Relaxed structures from a DFT study of these cases:
- an O vacancy near the interface of amorphous HfO2 on amorphous InGaZnO4
- an O vacancy with added 2 F near the interface of amorphous HfO2 on amorphous InGaZnO4

They can include metastable forms and reference structures, such as a clean host or a free molecule. Learned potentials proposed many of the starting structures, and made any amorphous part.

A periodic cell (F2Ga20Hf40In20O159Zn20), relaxed in r2SCAN:
261
Lattice="11 0 0 0 11 0 0 0 26.3517" pbc="T T T"
O 7.898 1.164 0.084
O 6.078 8.44 0.129
In 1.728 9.348 0.273
O 4.369 5.75 0.415
O 5.207 0.102 0.453
Ga 0.848 4.358 0.703
O 3.468 8.322 0.652
Zn 5.254 2.058 0.862
In 9.638 2.124 0.938
O 10.389 5.62 0.866
O 0.21 7.993 1.142
O 7.703 9.862 1.505
Zn 6.958 7.487 1.595
O 7.168 5.413 1.682
In 4.859 9.61 1.843
In 1.927 1.055 1.942
In 9.722 9.538 1.882
O 3.613 2.26 2.016
O 0.7 2.832 1.954
O 0.803 10.299 1.971
Zn 7.34 0.666 2.095
O 1.819 5.333 2.055
Ga 8.991 5.548 2.197
In 3.675 6.614 2.185
O 8.766 7.46 2.281
O 6.361 2.336 2.478
Ga 0.691 6.82 2.502
O 9.191 3.706 2.622
O 9.278 0.95 2.747
O 5.363 7.781 2.808
Zn 2.97 3.825 2.863
O 3.299 10.572 2.894
Zn 6.279 4.209 2.983
O 2.088 7.857 3.048
Zn 4.694 1.333 3.436
O 4.523 4.911 3.394
O 5.934 10.825 3.376
O 10.484 5.971 3.639
Ga 1.819 9.648 3.631
In 0.07 3.893 3.74
O 10.204 9.302 3.929
Zn 8.335 2.449 3.99
O 1.287 0.75 4.157
O 7.639 6.033 4.515
In 9.086 7.619 4.546
In 10.258 0.316 4.668
O 1.943 3.778 4.668
In 5.729 7.239 4.799
Ga 6.859 10.376 4.863
O 4.102 2.422 4.987
O 6.914 3.348 4.989
O 3.617 6.716 4.984
O 7.271 8.65 5.059
O 10.173 2.699 5.188
O 8.182 0.675 5.275
O 1.899 9.263 5.429
In 3.796 4.696 5.496
In 2.197 1.792 5.698
Ga 7.313 4.881 5.906
Zn 5.593 2.167 6.061
Ga 2.895 7.914 6.15
O 5.929 0.101 6.287
O 5.659 5.612 6.336
O 9.904 7.502 6.484
O 4.688 8.5 6.609
O 10.705 10.679 6.56
Zn 0.374 8.842 6.758
Ga 10.552 3.089 6.965
F 3.627 0.923 7.128
Ga 7.742 0.934 7.11
O 8.366 4.87 7.415
Ga 4.646 10.229 7.355
O 1.045 2.038 7.466
O 3.306 4.319 7.518
O 0.067 4.761 7.475
O 1.785 7.306 7.46
Ga 9.781 6.1 7.599
O 6.495 2.228 7.719
Zn 5.42 7.02 7.716
O 9.199 2.139 7.797
F 2.838 9.818 7.887
Zn 1.798 5.493 8.074
O 8.332 10.644 8.251
In 10.361 0.329 8.461
O 7.075 7.261 8.673
O 0.392 9.441 8.848
In 7.803 3.405 8.938
O 5.51 10.36 8.956
Zn 2.086 2.045 9.077
Ga 4.279 4.37 9.165
O 4.466 6.275 9.217
In 7.338 9.189 9.245
Zn 5.498 1.275 9.439
O 10.093 6.645 9.381
O 3.954 2.559 9.551
Ga 2.109 9.558 9.644
O 6.104 4.385 9.978
O 2.301 5.333 10.13
Ga 10.64 8.302 10.077
O 3.656 8.693 10.128
O 2.16 0.283 10.229
O 7.159 1.856 10.284
O 10.1 0.942 10.414
In 6.301 6.512 10.526
Ga 3.179 6.944 10.549
O 8.946 3.902 10.637
O 9.083 9.092 10.645
Ga 9.571 5.615 10.823
O 1.408 2.607 10.892
O 1.306 8.065 10.938
O 6.402 8.716 11.11
Ga 4.828 9.745 11.177
In 8.32 0.518 11.33
O 5.059 0.557 11.353
Zn 0.662 0.648 11.55
In 3.401 1.743 11.557
Ga 1.677 4.278 11.609
O 8.12 6.382 11.637
Zn 6.732 3.224 11.694
O 10.973 5.111 11.887
O 4.563 6.615 11.872
O 3.489 3.817 12.116
In 9.772 3.158 12.479
In 8.487 8.404 12.58
O 0.266 9.977 12.555
O 4.135 9.306 12.844
O 7.907 2.076 12.882
Ga 4.457 5.106 12.883
Ga 1.015 8.343 12.919
O 6.178 4.421 13.139
O 8.048 10.457 13.059
O 10.784 1.554 13.218
O 2.63 0.969 13.322
O 10.359 7.448 13.253
O 1.975 6.721 13.366
Zn 5.462 8.162 13.51
O 1.213 3.903 13.569
Zn 7.712 5.72 13.684
O 7.16 7.551 13.876
O 9.374 4.578 13.971
Zn 10.265 10.712 13.959
Hf 0.216 5.7 14.071
Zn 3.24 10.296 14.184
Hf 1.448 2.112 14.462
Hf 7.42 0.94 14.633
O 4.239 5.495 14.688
O 1.79 8.841 14.736
O 5.657 2.238 15.093
Hf 2.953 7.139 15.223
Hf 5.641 4.217 15.415
O 4.688 8.179 15.354
O 8.975 10.868 15.405
O 0.678 0.313 15.521
O 7.328 5.163 15.649
O 8.451 2.349 15.696
O 6.08 10.809 15.727
O 2.9 2.611 15.84
O 1.635 5.661 15.774
O 0.116 2.795 15.92
O 10.195 6.011 15.861
O 3.339 10.71 16.073
Hf 9.181 4.268 16.178
Hf 4.525 1.238 16.537
Hf 10.015 1.164 16.567
Hf 1.295 9.729 16.72
Hf 5.832 9.026 16.778
O 7.516 8.047 16.929
O 2.386 7.842 17.115
O 10.785 8.256 17.125
O 5.372 4.295 17.349
Hf 0.589 6.409 17.408
Hf 1.766 3.349 17.467
O 10.882 4.349 17.626
O 10.479 10.607 17.825
O 8.308 4.639 17.945
O 5.09 7.412 17.934
O 5.859 1.48 18.037
Hf 9.036 8.764 18.141
Hf 6.744 6.114 18.16
O 9.333 2.002 18.282
O 3.467 2.272 18.261
O 2.239 10.266 18.356
O 2.108 5.149 18.525
O 5.098 9.941 18.511
O 1.021 1.987 18.65
O 7.96 10.416 18.566
Hf 3.544 8.511 19.005
Hf 5.211 3.219 19.154
O 8.111 7.199 19.203
Hf 9.835 3.806 19.292
O 10.596 6.139 19.3
Hf 9.671 0.448 19.634
Hf 6.318 0.266 19.746
Hf 2.556 0.85 19.683
O 5.847 5.299 19.71
O 1.675 7.788 19.684
O 9.981 8.921 19.978
O 6.849 2.521 20.155
O 4.562 1.291 20.371
Hf 1.395 5.781 20.353
O 8.643 4.807 20.525
O 0.509 0.179 20.609
O 4.269 7.616 20.65
O 3.002 9.943 20.611
O 9.704 2.228 20.734
O 0.433 4.052 20.715
O 4.154 3.844 20.782
O 8.12 0.193 20.927
Hf 9.27 6.725 20.903
Hf 0.801 9.135 21.03
O 2.268 2.004 21.385
O 5.993 9.944 21.436
Hf 4.684 5.74 21.583
Hf 7.544 3.568 21.718
O 0.175 7.041 21.739
Hf 0.377 2.261 21.873
O 7.919 7.861 21.861
O 2.556 5.953 21.97
Hf 4.195 9.243 22.242
Hf 4.129 2.353 22.316
O 6.523 5.227 22.284
Hf 7.907 9.806 22.402
O 2.083 8.713 22.599
O 10.075 9.567 22.578
O 4.042 0.253 22.832
O 8.967 5.671 22.846
O 6.175 2.453 22.862
O 5.098 7.408 23.067
O 8.763 2.892 23.197
O 4.152 4.311 23.198
Hf 1.543 6.982 23.438
O 0.604 0.84 23.461
O 0.439 3.421 23.513
Hf 7.257 6.756 23.554
O 8.529 0.143 24.038
O 7.229 8.806 24.116
O 3.263 2.141 24.305
Hf 9.709 4.443 24.304
Hf 10.416 10.419 24.38
Hf 7.35 2.036 24.545
O 3.993 9.291 24.478
O 6.134 0.368 24.577
O 0.108 6.043 24.588
O 2.973 6.377 24.684
Hf 4.134 0.256 24.86
O 5.894 5.892 24.879
O 0.637 8.648 24.901
Hf 1.213 2.075 25.004
Hf 3.982 4.398 25.158
O 8.492 6.43 25.245
Hf 4.6 7.466 25.308
O 8.201 3.706 25.487
O 5.58 3.14 25.679
Hf 7.286 10.069 25.796
O 10.715 3.337 25.904
Hf 10.166 7.295 25.858
O 9.316 9.268 25.886
O 10.837 0.782 25.957
O 2.229 3.751 25.979
O 2.399 0.385 26.116
Zn 6.827 4.856 26.228

A periodic cell (F2Ga20Hf40In20O159Zn20), relaxed in r2SCAN:
261
Lattice="11 0 0 0 11 0 0 0 26.3517" pbc="T T T"
O 7.889 1.088 0.056
O 6.062 8.417 0.114
In 1.736 9.327 0.251
O 5.217 0.102 0.437
O 4.393 5.712 0.422
Ga 0.863 4.388 0.707
O 3.447 8.269 0.669
O 10.343 5.589 0.836
Zn 5.251 2.051 0.945
In 9.56 2.178 0.895
O 0.222 7.956 1.152
O 7.653 9.812 1.519
Zn 6.958 7.472 1.588
O 7.166 5.415 1.69
In 1.872 1.091 1.832
In 4.888 9.573 1.793
In 9.707 9.546 1.874
O 0.756 10.31 1.861
O 0.73 2.884 1.964
O 1.829 5.431 1.989
Zn 7.29 0.621 2.068
O 3.627 2.246 2.068
Ga 8.995 5.528 2.195
In 3.658 6.599 2.19
O 8.762 7.454 2.285
O 6.545 2.401 2.392
O 9.203 3.689 2.64
Ga 0.689 6.842 2.559
O 9.255 0.916 2.676
O 3.256 10.565 2.698
O 5.352 7.754 2.791
Zn 2.941 3.796 2.919
Zn 6.206 4.211 2.948
O 2.024 7.907 3.192
O 5.868 10.845 3.377
O 4.505 4.906 3.471
Zn 4.353 1.074 3.551
O 10.451 5.963 3.636
Ga 1.793 9.727 3.564
In 0.066 3.862 3.778
Zn 8.168 2.432 3.856
O 10.232 9.284 3.941
O 1.22 0.653 4.046
O 7.618 5.972 4.546
In 9.07 7.59 4.524
In 10.201 0.335 4.604
O 1.942 4.056 4.576
In 5.744 7.167 4.774
Ga 6.814 10.353 4.845
O 6.794 3.246 5.019
O 3.652 6.81 5.004
O 7.249 8.624 4.994
O 3.769 1.974 5.15
O 8.175 0.628 5.24
O 10.208 2.621 5.193
O 2.45 9.676 5.364
In 3.632 4.773 5.559
Ga 7.238 4.781 5.901
In 2.101 0.773 5.974
Zn 5.401 2.11 6.067
Ga 2.982 8.076 6.127
O 5.94 0.051 6.319
O 5.609 5.55 6.358
O 9.821 7.492 6.505
O 0.054 10.675 6.475
O 4.766 8.464 6.733
Ga 10.645 3.043 6.936
Zn 0.291 8.751 6.885
Ga 7.713 0.932 7.068
O 1.702 7.366 7.229
O 8.316 4.843 7.402
F 3.732 0.839 7.501
O 1.04 1.906 7.548
O 0.052 4.744 7.487
Ga 4.749 10.161 7.476
O 3.255 4.435 7.599
Ga 9.719 6.058 7.594
O 9.216 2.118 7.743
O 6.468 2.218 7.687
Zn 5.518 6.952 7.732
F 2.851 9.726 7.945
Zn 1.744 5.603 8.095
O 8.43 10.567 8.079
In 10.406 0.358 8.405
O 7.158 7.249 8.702
In 7.824 3.379 8.914
O 0.394 9.458 8.862
Zn 2.119 2.137 9.1
O 5.629 10.361 9.051
Ga 4.301 4.428 9.19
In 7.441 9.193 9.242
O 4.512 6.322 9.273
Zn 5.497 1.324 9.437
O 10.134 6.651 9.362
O 3.972 2.633 9.589
Ga 2.113 9.597 9.732
O 6.14 4.404 9.986
O 2.273 5.451 10.147
Ga 10.655 8.31 10.097
O 3.682 8.745 10.188
O 2.165 0.33 10.26
O 7.189 1.857 10.262
O 10.103 0.93 10.377
O 8.977 3.91 10.611
In 6.343 6.537 10.557
Ga 3.235 6.993 10.606
O 9.114 9.105 10.662
Ga 9.584 5.626 10.803
O 1.41 2.671 10.899
O 1.316 8.13 10.955
O 6.463 8.73 11.125
Ga 4.91 9.798 11.182
In 8.349 0.555 11.35
O 5.069 0.625 11.351
Zn 0.65 0.692 11.542
In 3.401 1.791 11.58
Ga 1.68 4.345 11.614
Zn 6.74 3.247 11.676
O 8.158 6.395 11.654
O 10.97 5.154 11.9
O 4.605 6.661 11.924
O 3.49 3.885 12.101
In 9.779 3.2 12.484
In 8.491 8.43 12.597
O 0.273 10.017 12.566
O 7.914 2.11 12.876
Ga 4.476 5.134 12.906
O 4.21 9.383 12.859
Ga 1.018 8.386 12.95
O 6.19 4.435 13.147
O 8.036 10.484 13.061
O 10.786 1.585 13.205
O 2.643 1.012 13.344
O 10.368 7.49 13.281
O 1.984 6.755 13.368
Zn 5.481 8.186 13.526
O 1.216 3.937 13.578
Zn 7.723 5.736 13.702
O 7.177 7.564 13.892
O 9.383 4.602 13.985
Zn 10.281 10.745 13.975
Hf 0.217 5.733 14.087
Zn 3.27 10.334 14.191
Hf 1.443 2.146 14.471
Hf 7.415 0.957 14.635
O 4.245 5.509 14.71
O 1.811 8.874 14.739
O 5.653 2.251 15.092
Hf 2.962 7.161 15.232
Hf 5.652 4.229 15.425
O 4.696 8.198 15.363
O 8.976 10.888 15.403
O 0.678 0.337 15.526
O 8.442 2.365 15.703
O 7.333 5.181 15.664
O 6.086 10.825 15.736
O 1.633 5.691 15.775
O 2.891 2.634 15.852
O 0.1 2.814 15.922
O 10.195 6.029 15.877
O 3.342 10.733 16.084
Hf 9.19 4.281 16.189
Hf 4.526 1.26 16.546
Hf 10.009 1.177 16.577
Hf 1.299 9.75 16.727
Hf 5.838 9.041 16.793
O 7.518 8.056 16.935
O 2.391 7.861 17.119
O 10.792 8.272 17.129
O 5.374 4.291 17.354
Hf 0.594 6.426 17.421
Hf 1.768 3.36 17.485
O 10.886 4.359 17.637
O 10.48 10.62 17.826
O 5.093 7.421 17.94
O 5.859 1.483 18.045
O 8.311 4.643 17.952
Hf 9.04 8.771 18.147
Hf 6.748 6.123 18.166
O 9.331 2.006 18.296
O 3.469 2.281 18.27
O 2.242 10.274 18.363
O 2.112 5.164 18.53
O 5.098 9.945 18.526
O 7.958 10.42 18.567
O 1.02 1.991 18.654
Hf 3.543 8.515 19.016
Hf 5.218 3.224 19.164
O 8.116 7.204 19.209
Hf 9.832 3.808 19.299
O 10.593 6.15 19.305
Hf 9.67 0.447 19.644
Hf 2.558 0.853 19.691
O 5.844 5.304 19.711
O 1.67 7.793 19.688
Hf 6.317 0.267 19.758
O 9.982 8.947 19.979
O 6.849 2.52 20.166
O 4.563 1.29 20.377
Hf 1.393 5.789 20.361
O 8.635 4.803 20.528
O 0.51 0.188 20.612
O 3 9.944 20.619
O 0.433 4.055 20.706
O 4.266 7.617 20.66
O 9.689 2.233 20.757
O 4.153 3.847 20.784
O 8.118 0.189 20.931
Hf 9.269 6.712 20.913
Hf 0.795 9.142 21.045
O 2.27 2.013 21.384
O 5.992 9.94 21.447
Hf 4.681 5.737 21.59
Hf 7.55 3.561 21.736
O 0.172 7.038 21.745
Hf 0.379 2.266 21.871
O 7.919 7.851 21.861
O 2.554 5.949 21.977
Hf 4.13 2.354 22.318
O 6.523 5.22 22.282
Hf 4.189 9.239 22.254
Hf 7.909 9.797 22.404
O 2.084 8.705 22.607
O 10.089 9.562 22.576
O 4.028 0.244 22.835
O 8.968 5.655 22.85
O 6.167 2.443 22.864
O 5.094 7.399 23.083
O 4.158 4.31 23.2
O 8.725 2.913 23.258
O 0.603 0.84 23.445
Hf 1.538 6.974 23.448
O 0.417 3.428 23.507
Hf 7.263 6.741 23.556
O 8.533 0.125 24.023
O 7.253 8.78 24.118
O 3.272 2.151 24.299
Hf 9.691 4.449 24.355
Hf 10.416 10.428 24.382
O 6.137 0.328 24.543
O 3.982 9.281 24.503
Hf 7.318 2.019 24.571
O 0.105 6.04 24.599
O 2.964 6.351 24.693
Hf 4.136 0.256 24.858
O 5.905 5.862 24.878
O 0.628 8.639 24.901
Hf 1.203 2.09 24.986
Hf 3.992 4.362 25.166
O 8.499 6.378 25.243
Hf 4.593 7.43 25.305
O 8.234 3.637 25.604
O 5.583 3.088 25.692
Hf 7.283 10.05 25.786
O 10.814 0.821 25.93
O 10.745 3.351 25.906
Hf 10.164 7.286 25.877
O 9.316 9.264 25.907
O 2.243 3.73 25.994
O 2.383 0.391 26.08
Zn 6.825 4.83 26.244

A periodic cell (F2Ga20Hf40In20O159Zn20), relaxed in HSE06:
261
Lattice="11 0 0 0 11 0 0 0 26.3517" pbc="T T T"
O 7.913 1.182 0.085
O 6.083 8.453 0.137
In 1.726 9.353 0.276
O 4.353 5.772 0.413
O 5.206 0.102 0.459
O 3.464 8.341 0.65
Ga 0.844 4.345 0.698
Zn 5.247 2.057 0.862
In 9.659 2.101 0.948
O 10.407 5.631 0.861
O 0.2 7.999 1.137
O 7.738 9.875 1.49
Zn 6.951 7.471 1.596
O 7.179 5.405 1.675
In 4.858 9.612 1.84
In 9.725 9.505 1.89
In 1.926 1.038 1.961
O 3.601 2.24 2.023
O 0.708 2.82 1.951
O 1.82 5.323 2.038
O 0.803 10.286 1.982
Zn 7.351 0.671 2.093
Ga 9.001 5.543 2.183
In 3.674 6.616 2.183
O 8.761 7.448 2.289
O 6.352 2.335 2.476
Ga 0.683 6.797 2.472
O 9.208 3.71 2.611
O 9.28 0.971 2.764
Zn 2.972 3.823 2.843
O 5.355 7.783 2.804
O 3.296 10.55 2.891
Zn 6.288 4.207 2.985
O 2.081 7.829 3.027
Zn 4.716 1.349 3.433
O 4.521 4.908 3.379
O 5.94 10.82 3.366
O 10.489 5.959 3.623
Ga 1.833 9.616 3.612
In 0.076 3.891 3.73
O 10.166 9.296 3.929
Zn 8.372 2.457 4.007
O 1.282 0.753 4.158
O 7.629 6.034 4.527
In 9.073 7.607 4.547
O 1.949 3.778 4.648
In 10.265 0.297 4.665
In 5.73 7.232 4.79
Ga 6.861 10.369 4.853
O 4.113 2.431 4.996
O 6.934 3.348 4.989
O 3.635 6.711 4.968
O 7.258 8.641 5.042
O 10.183 2.715 5.185
O 8.189 0.656 5.277
O 1.884 9.232 5.404
In 3.795 4.697 5.472
In 2.204 1.803 5.668
Ga 7.312 4.88 5.915
Zn 5.621 2.157 6.048
Ga 2.888 7.896 6.129
O 5.933 0.088 6.278
O 5.656 5.606 6.329
O 9.898 7.464 6.47
O 4.672 8.486 6.597
O 10.7 10.671 6.554
Zn 0.366 8.819 6.744
Ga 10.572 3.067 6.963
F 3.603 0.857 7.07
Ga 7.741 0.904 7.102
Ga 4.636 10.21 7.338
O 1.079 2.046 7.428
O 8.368 4.851 7.418
O 1.78 7.264 7.415
O 3.34 4.317 7.494
O 0.07 4.734 7.504
Ga 9.792 6.072 7.597
O 6.518 2.209 7.716
Zn 5.392 7.007 7.715
O 9.218 2.111 7.793
F 2.839 9.771 7.917
Zn 1.814 5.475 8.106
O 8.316 10.61 8.237
In 10.329 0.279 8.454
O 7.029 7.277 8.684
O 0.364 9.41 8.822
In 7.84 3.357 8.935
O 5.499 10.339 8.933
Zn 2.09 2.019 9.06
Ga 4.391 4.311 9.073
O 4.455 6.211 9.217
In 7.306 9.193 9.26
O 10.046 6.631 9.386
Zn 5.505 1.239 9.452
O 3.969 2.548 9.524
Ga 2.069 9.534 9.666
O 6.153 4.374 9.92
Ga 10.597 8.294 10.06
O 2.129 0.271 10.218
O 2.179 5.424 10.16
O 3.616 8.666 10.166
O 7.162 1.83 10.297
O 10.089 0.908 10.394
In 6.303 6.504 10.52
Ga 3.212 6.904 10.546
O 9.052 9.089 10.646
O 8.909 3.885 10.673
Ga 9.546 5.601 10.83
O 1.424 2.616 10.87
O 1.233 8.129 10.944
O 6.375 8.711 11.108
Ga 4.799 9.721 11.198
O 5 0.535 11.329
In 8.341 0.531 11.36
Zn 0.648 0.657 11.543
In 3.384 1.758 11.539
Ga 1.662 4.29 11.593
O 8.102 6.381 11.636
Zn 6.775 3.241 11.683
O 10.933 5.084 11.903
O 4.583 6.589 11.857
O 3.482 3.832 12.076
In 9.764 3.181 12.524
In 8.487 8.419 12.582
O 0.255 10.005 12.584
O 7.925 2.081 12.896
Ga 4.457 5.092 12.878
Ga 0.985 8.359 12.904
O 4.143 9.303 12.877
O 6.174 4.412 13.136
O 8.018 10.464 13.061
O 10.802 1.589 13.215
O 10.342 7.457 13.248
O 2.639 1.002 13.318
O 1.954 6.755 13.362
O 1.231 3.931 13.568
Zn 5.486 8.195 13.553
Zn 7.697 5.731 13.69
O 7.183 7.569 13.878
O 9.372 4.597 13.992
Zn 10.306 10.747 14.001
Hf 0.214 5.719 14.071
Zn 3.217 10.32 14.181
Hf 1.462 2.142 14.462
Hf 7.428 0.947 14.649
O 4.234 5.503 14.674
O 1.781 8.86 14.744
O 5.668 2.25 15.119
Hf 2.946 7.165 15.213
Hf 5.628 4.228 15.429
O 4.695 8.175 15.381
O 8.985 10.893 15.41
O 0.689 0.333 15.529
O 7.319 5.16 15.645
O 8.473 2.363 15.701
O 6.087 10.817 15.74
O 2.911 2.629 15.847
O 1.634 5.694 15.764
O 0.142 2.806 15.929
O 10.201 6.02 15.866
O 3.341 10.728 16.075
Hf 9.172 4.289 16.182
Hf 4.53 1.244 16.551
Hf 10.028 1.184 16.579
Hf 1.302 9.737 16.727
Hf 5.836 9.034 16.799
O 7.516 8.051 16.952
O 2.388 7.855 17.114
O 10.791 8.263 17.136
O 5.377 4.314 17.362
Hf 0.591 6.414 17.406
Hf 1.767 3.351 17.474
O 10.88 4.354 17.631
O 10.482 10.615 17.82
O 8.307 4.656 17.948
O 5.101 7.429 17.959
O 5.861 1.49 18.051
Hf 6.746 6.127 18.189
Hf 9.043 8.771 18.15
O 9.339 2 18.29
O 3.473 2.28 18.264
O 2.249 10.267 18.364
O 2.097 5.16 18.522
O 5.097 9.955 18.516
O 1.032 1.987 18.649
O 7.963 10.418 18.573
Hf 3.546 8.522 19.019
Hf 5.215 3.224 19.165
O 8.123 7.212 19.223
Hf 9.838 3.799 19.294
O 10.598 6.154 19.306
Hf 9.681 0.435 19.641
Hf 2.561 0.854 19.69
O 5.847 5.304 19.728
O 1.681 7.793 19.69
Hf 6.325 0.275 19.754
O 9.991 8.977 19.976
O 6.846 2.528 20.171
O 4.565 1.298 20.375
Hf 1.387 5.79 20.351
O 8.646 4.799 20.523
O 0.528 0.188 20.615
O 3.007 9.947 20.616
O 9.728 2.217 20.727
O 0.429 4.058 20.713
O 4.266 7.624 20.664
O 4.167 3.847 20.794
O 8.123 0.197 20.93
Hf 9.271 6.709 20.912
Hf 0.809 9.142 21.032
O 2.276 2.013 21.388
O 6.004 9.947 21.439
Hf 4.677 5.745 21.598
Hf 7.533 3.587 21.73
O 0.176 7.051 21.734
Hf 0.386 2.261 21.872
O 7.939 7.862 21.876
O 2.55 5.952 21.967
Hf 4.205 9.246 22.245
Hf 4.133 2.354 22.323
O 6.517 5.242 22.295
Hf 7.914 9.807 22.403
O 2.087 8.715 22.599
O 10.08 9.576 22.584
O 4.057 0.257 22.839
O 8.957 5.66 22.839
O 6.178 2.466 22.875
O 5.103 7.414 23.072
O 8.764 2.893 23.186
O 4.147 4.312 23.204
Hf 1.55 6.986 23.431
O 0.601 0.847 23.465
O 0.435 3.415 23.519
Hf 7.254 6.765 23.559
O 8.528 0.145 24.041
O 7.227 8.816 24.115
O 3.257 2.132 24.308
Hf 9.71 4.443 24.296
Hf 10.418 10.422 24.382
Hf 7.361 2.037 24.542
O 4.001 9.296 24.472
O 6.137 0.382 24.595
O 0.11 6.049 24.572
O 2.979 6.389 24.678
Hf 4.136 0.256 24.865
O 5.894 5.913 24.892
O 0.646 8.657 24.907
Hf 1.213 2.076 25.004
Hf 3.974 4.417 25.16
O 8.508 6.437 25.231
Hf 4.599 7.481 25.317
O 8.189 3.72 25.452
O 5.561 3.163 25.697
Hf 10.175 7.302 25.841
Hf 7.296 10.076 25.794
O 10.701 3.332 25.91
O 9.321 9.262 25.866
O 10.844 0.779 25.959
O 2.221 3.756 25.967
O 2.398 0.374 26.123
Zn 6.818 4.843 26.224
